Relaxed structures: Hf5Sb3

One point defect at a time was put into Hf5Sb3: Sb-on-Hf antisite (4-fold site); Hf interstitial; H interstitial. The perfect cell has 32 atoms. Its lattice was held, and the atoms relaxed.

A neutral Sb-on-Hf antisite (4-fold site) in Hf5Sb3 (Fmmm), 32-atom cell, relaxed in r2SCAN:
{"group": "C2/m", "cell": {"a": 10.296, "b": 13.08, "c": 10.296, "beta": 90.0}, "sites": [["Hf", "2b", 0, 0.5, 0], ["Hf", "2c", 0, 0, 0.5], ["Hf", "2d", 0, 0.5, 0.5], ["Hf", "8j", 0.0972, 0.3399, 0.7473], ["Hf", "8j", 0.0997, 0.1601, 0.2513], ["Hf", "8j", 0.248, 0.3398, 0.4026], ["Hf", "8j", 0.2494, 0.3401, 0.099], ["Sb", "2a", 0, 0, 0], ["Sb", "4g", 0, 0.2655, 0], ["Sb", "4h", 0, 0.2475, 0.5], ["Sb", "4i", 0.0998, 0.5, 0.2509], ["Sb", "4i", 0.1061, 0, 0.7429], ["Sb", "4i", 0.2436, 0.5, 0.8932], ["Sb", "4i", 0.2497, 0.5, 0.5992]]}

A neutral Sb-on-Hf antisite (4-fold site) in Hf5Sb3 (Fmmm), 32-atom cell, relaxed in PBEsol:
{"group": "C2/m", "cell": {"a": 10.229, "b": 12.94, "c": 10.229, "beta": 90.0}, "sites": [["Hf", "2b", 0, 0.5, 0], ["Hf", "2c", 0, 0, 0.5], ["Hf", "2d", 0, 0.5, 0.5], ["Hf", "8j", 0.0973, 0.34, 0.7475], ["Hf", "8j", 0.0997, 0.1602, 0.251], ["Hf", "8j", 0.248, 0.3399, 0.4026], ["Hf", "8j", 0.2497, 0.34, 0.0991], ["Sb", "2a", 0, 0, 0], ["Sb", "4g", 0, 0.2649, 0], ["Sb", "4h", 0, 0.2475, 0.5], ["Sb", "4i", 0.1005, 0.5, 0.2507], ["Sb", "4i", 0.1062, 0, 0.7429], ["Sb", "4i", 0.2435, 0.5, 0.8931], ["Sb", "4i", 0.2499, 0.5, 0.5999]]}

A neutral Hf interstitial in Hf5Sb3 (Fmmm), 32-atom cell, relaxed in r2SCAN:
33
Lattice="-3.64 3.64 -6.5402 3.64 -3.64 -6.5402 -7.28 -7.28 0" pbc="T T T"
Hf -4.716 -6.093 -11.142
Hf -2.522 -1.298 -11.139
Sb -7.367 -7.105 -10.284
Sb -3.643 -3.682 -9.895
Hf -2.595 -6.227 -8.786
Hf -6.159 -4.732 -8.691
Hf -4.495 -1.15 -8.708
Hf -1.197 -2.444 -8.632
Hf -2.075 0.787 -8.368
Hf -5.667 -8.12 -8.327
Sb -2.605 -8.331 -6.773
Hf -3.57 -3.583 -6.792
Sb -6.13 -2.448 -6.755
Sb -4.674 1.048 -6.771
Sb -1.067 -4.714 -6.726
Sb -4.642 -6.136 -6.648
Sb -8.246 -4.677 -6.391
Sb 1.068 -2.602 -6.302
Sb -2.463 -1.129 -6.272
Hf -7.219 -7.214 -5.928
Hf -5.556 -4.372 -4.779
Hf -2.419 -6.048 -4.565
Hf -4.595 -8.176 -4.506
Hf -4.792 -1.099 -4.523
Hf -2.822 1.227 -4.49
Hf -1.073 -2.764 -4.402
Hf -7.457 -5.353 -3.418
Sb -3.473 -3.523 -3.076
Sb 0.278 -0.71 -2.972
Hf -4.604 -6.116 -2.202
Hf -2.52 -0.85 -2.153
Hf -7.266 -7.263 -0.166
Hf -3.649 -3.613 -0.081

A neutral Hf interstitial in Hf5Sb3 (Fmmm), 32-atom cell, relaxed in PBEsol:
33
Lattice="-3.6163 3.6163 -6.4698 3.6163 -3.6163 -6.4698 -7.2327 -7.2327 0" pbc="T T T"
Hf -4.69 -6.039 -11.033
Hf -2.499 -1.282 -11.021
Sb -7.307 -7.075 -10.179
Sb -3.614 -3.651 -9.792
Hf -2.58 -6.174 -8.691
Hf -6.121 -4.708 -8.596
Hf -4.465 -1.134 -8.618
Hf -1.17 -2.422 -8.538
Hf -2.057 0.784 -8.281
Hf -5.62 -8.058 -8.22
Sb -2.598 -8.272 -6.711
Hf -3.554 -3.554 -6.724
Sb -6.101 -2.426 -6.692
Sb -4.636 1.036 -6.696
Sb -4.606 -6.091 -6.561
Sb -1.065 -4.677 -6.648
Sb -8.186 -4.64 -6.33
Sb 1.054 -2.592 -6.237
Sb -2.443 -1.123 -6.214
Hf -7.169 -7.164 -5.864
Hf -5.527 -4.322 -4.727
Hf -4.566 -8.144 -4.462
Hf -2.41 -6.018 -4.512
Hf -4.752 -1.098 -4.476
Hf -2.781 1.2 -4.443
Hf -1.074 -2.751 -4.349
Hf -7.409 -5.305 -3.37
Sb -3.458 -3.512 -3.027
Sb 0.268 -0.704 -2.947
Hf -4.595 -6.096 -2.182
Hf -2.51 -0.86 -2.128
Hf -7.216 -7.217 -0.169
Hf -3.629 -3.583 -0.066

A neutral H interstitial in Hf5Sb3 (Fmmm), 32-atom cell, relaxed in r2SCAN:
{"group": "Amm2", "cell": {"a": 10.296, "b": 10.296, "c": 13.08}, "sites": [["H", "2b", 0.5, 0, 0.0084], ["Hf", "4c", 0.1516, 0, 0.0979], ["Hf", "4c", 0.1531, 0, 0.4166], ["Hf", "4c", 0.3424, 0, 0.9143], ["Hf", "4c", 0.3482, 0, 0.5978], ["Hf", "4d", 0, 0.1522, 0.9163], ["Hf", "4d", 0, 0.1535, 0.5976], ["Hf", "4e", 0.5, 0.1517, 0.4178], ["Hf", "4e", 0.5, 0.1576, 0.102], ["Hf", "8f", 0.2504, 0.2497, 0.7576], ["Sb", "4c", 0.1475, 0, 0.755], ["Sb", "4c", 0.3517, 0, 0.2571], ["Sb", "4d", 0, 0.1485, 0.2576], ["Sb", "4e", 0.5, 0.1469, 0.7605], ["Sb", "8f", 0.2502, 0.2498, 0.0075]]}

A neutral H interstitial in Hf5Sb3 (Fmmm), 32-atom cell, relaxed in PBEsol:
{"group": "Amm2", "cell": {"a": 10.229, "b": 10.229, "c": 12.94}, "sites": [["H", "2b", 0.5, 0, 0.0083], ["Hf", "4c", 0.1516, 0, 0.0981], ["Hf", "4c", 0.153, 0, 0.4167], ["Hf", "4c", 0.342, 0, 0.9139], ["Hf", "4c", 0.3484, 0, 0.5977], ["Hf", "4d", 0, 0.1519, 0.9163], ["Hf", "4d", 0, 0.1534, 0.5976], ["Hf", "4e", 0.5, 0.1514, 0.4178], ["Hf", "4e", 0.5, 0.1578, 0.1024], ["Hf", "8f", 0.2503, 0.2497, 0.7576], ["Sb", "4c", 0.147, 0, 0.7548], ["Sb", "4c", 0.3522, 0, 0.257], ["Sb", "4d", 0, 0.148, 0.2577], ["Sb", "4e", 0.5, 0.1464, 0.7607], ["Sb", "8f", 0.2503, 0.2497, 0.0076]]}
